Relaxed structures: Fm-3m Cu(111) on P312 SrGeTeO6(0001)

8 cells of Cu(111) on 2 of SrGeTeO6(0001), with [10-1] along [2-1-10]; the film is strained by +0.4% and +0.4% in the plane and −0.1% along its normal. The learned potential PET-MAD placed the film on the substrate, for up to three pairs of terminations. DFT then relaxed up to 6 Å on each side of the interface, with the rest of the substrate held and the rest of the film rigid, and the same atoms of each slab alone.

The interface (Cu48Ge8O48Sr8Te8), relaxed in r2SCAN+rVV10:
120
Lattice="-2.5336 4.3884 0 -7.6009 -4.3884 0 0 0 48" pbc="T T F"
Sr -10.077 -0.023 7.174
O -9.118 -1.751 8.329
O -7.127 -0.027 8.299
O -4.064 1.725 8.341
O -6.67 -2.678 8.372
O -4.068 -1.63 8.382
O -1.886 -0.025 8.403
Te -7.565 1.483 9.412
Ge -5.075 2.885 9.426
Ge -7.582 -1.424 9.464
Te -2.56 1.442 9.486
O -8.542 -2.694 10.523
O -6.032 -1.638 10.509
O -3.134 -0.051 10.544
O -8.235 0.005 10.516
O -5.984 1.631 10.527
O -3.509 2.743 10.547
Sr -7.599 -4.38 12.163
Sr -5.067 -0.01 12.162
O -6.648 -2.711 13.786
O -9.159 -1.664 13.786
O -4.092 -1.664 13.786
O -6.996 -0.013 13.786
O -1.929 -0.013 13.786
O -4.114 1.677 13.786
Te -5.067 -2.926 14.861
Ge -7.601 -1.463 14.861
Ge -2.534 -1.463 14.861
Te -2.534 1.463 14.861
O -8.554 -2.711 15.935
O -6.043 -1.664 15.935
O -8.206 -0.013 15.935
O -3.139 -0.013 15.935
O -6.02 1.677 15.935
O -3.509 2.724 15.935
Sr -5.067 0 17.559
Sr 0 0 17.559
O -6.648 -2.711 19.183
O -9.159 -1.664 19.183
O -4.092 -1.664 19.183
O -6.996 -0.013 19.183
O -1.929 -0.013 19.183
O -4.114 1.677 19.183
Te -5.067 -2.926 20.258
Ge -7.601 -1.463 20.258
Ge -2.534 -1.463 20.258
Te -2.534 1.463 20.258
O -8.554 -2.711 21.333
O -6.043 -1.664 21.333
O -8.206 -0.013 21.333
O -3.139 -0.013 21.333
O -6.02 1.677 21.333
O -3.509 2.724 21.333
Sr -5.058 0 22.968
Sr -0.012 0.002 22.968
O -6.678 -2.703 24.588
O -4.085 -1.667 24.602
O -9.182 -1.621 24.618
O -6.982 -0.024 24.594
O -1.916 -0.006 24.619
O -4.113 1.65 24.627
Te -5.102 -2.942 25.647
Ge -7.64 -1.46 25.712
Te -2.503 1.485 25.728
Ge -5.033 2.93 25.668
O -6.06 -1.67 26.732
O -8.53 -2.708 26.767
O -8.129 0.001 26.794
O -3.093 -0.039 26.764
O -6.094 1.783 26.788
O -3.578 2.626 26.832
Sr -5.081 0.051 27.907
Cu -7.623 -4.281 30.582
Cu -8.887 -2.088 30.574
Cu -6.348 -2.082 30.633
Cu -7.616 0.11 30.627
Cu -2.568 0.103 30.631
Cu -3.831 2.293 30.623
Cu -3.83 -2.093 30.672
Cu -5.094 0.105 30.809
Cu -6.354 -3.549 32.647
Cu -7.616 -1.351 32.645
Cu -1.269 0.85 32.628
Cu -2.536 3.044 32.626
Cu -5.086 -1.371 32.723
Cu -2.54 -1.348 32.669
Cu -6.369 0.849 32.722
Cu -3.789 0.859 32.704
Cu -7.6 -2.804 34.702
Cu -5.077 -2.811 34.738
Cu -8.867 -0.611 34.701
Cu -6.339 -0.614 34.729
Cu -3.793 -0.609 34.724
Cu -1.256 -0.605 34.698
Cu -5.062 1.588 34.725
Cu -2.518 1.592 34.709
Cu -7.605 -4.271 36.761
Cu -8.872 -2.076 36.761
Cu -6.338 -2.076 36.761
Cu -3.804 -2.076 36.761
Cu -7.605 0.118 36.761
Cu -5.071 0.118 36.761
Cu -2.538 0.118 36.761
Cu -3.804 2.312 36.761
Cu -6.342 -3.544 38.788
Cu -7.609 -1.35 38.788
Cu -5.075 -1.35 38.788
Cu -2.542 -1.35 38.788
Cu -6.342 0.844 38.788
Cu -3.808 0.844 38.788
Cu -1.275 0.844 38.788
Cu -2.542 3.038 38.788
Cu -7.608 -2.811 40.81
Cu -5.074 -2.811 40.81
Cu -8.875 -0.617 40.81
Cu -6.341 -0.617 40.81
Cu -3.807 -0.617 40.81
Cu -1.274 -0.617 40.81
Cu -5.074 1.577 40.81
Cu -2.541 1.577 40.81

The strained slab of Fm-3m Cu(111) alone (Cu48), relaxed in r2SCAN+rVV10:
48
Lattice="-2.5336 4.3884 0 -7.6009 -4.3884 0 0 0 24" pbc="T T F"
Cu -7.615 -4.272 6.91
Cu -8.882 -2.078 6.91
Cu -6.348 -2.078 6.91
Cu -3.815 -2.078 6.91
Cu -7.615 0.116 6.91
Cu -5.082 0.116 6.91
Cu -2.548 0.116 6.91
Cu -3.815 2.31 6.91
Cu -6.343 -3.537 8.931
Cu -7.61 -1.343 8.931
Cu -5.076 -1.343 8.931
Cu -2.542 -1.343 8.931
Cu -6.343 0.852 8.931
Cu -3.809 0.852 8.931
Cu -1.276 0.852 8.931
Cu -2.542 3.046 8.931
Cu -7.604 -2.801 10.971
Cu -5.07 -2.801 10.971
Cu -8.87 -0.607 10.971
Cu -6.337 -0.607 10.971
Cu -3.803 -0.607 10.971
Cu -1.27 -0.607 10.971
Cu -5.07 1.587 10.971
Cu -2.536 1.587 10.971
Cu -7.608 -4.265 13.011
Cu -8.875 -2.071 13.011
Cu -6.341 -2.071 13.011
Cu -3.808 -2.071 13.011
Cu -7.608 0.123 13.011
Cu -5.074 0.123 13.011
Cu -2.541 0.123 13.011
Cu -3.808 2.317 13.011
Cu -6.345 -3.539 15.039
Cu -7.612 -1.345 15.039
Cu -5.079 -1.345 15.039
Cu -2.545 -1.345 15.039
Cu -6.345 0.849 15.039
Cu -3.812 0.849 15.039
Cu -1.278 0.849 15.039
Cu -2.545 3.044 15.039
Cu -7.611 -2.806 17.061
Cu -5.077 -2.806 17.061
Cu -8.878 -0.612 17.061
Cu -6.344 -0.612 17.061
Cu -3.811 -0.612 17.061
Cu -1.277 -0.612 17.061
Cu -5.077 1.582 17.061
Cu -2.544 1.582 17.061
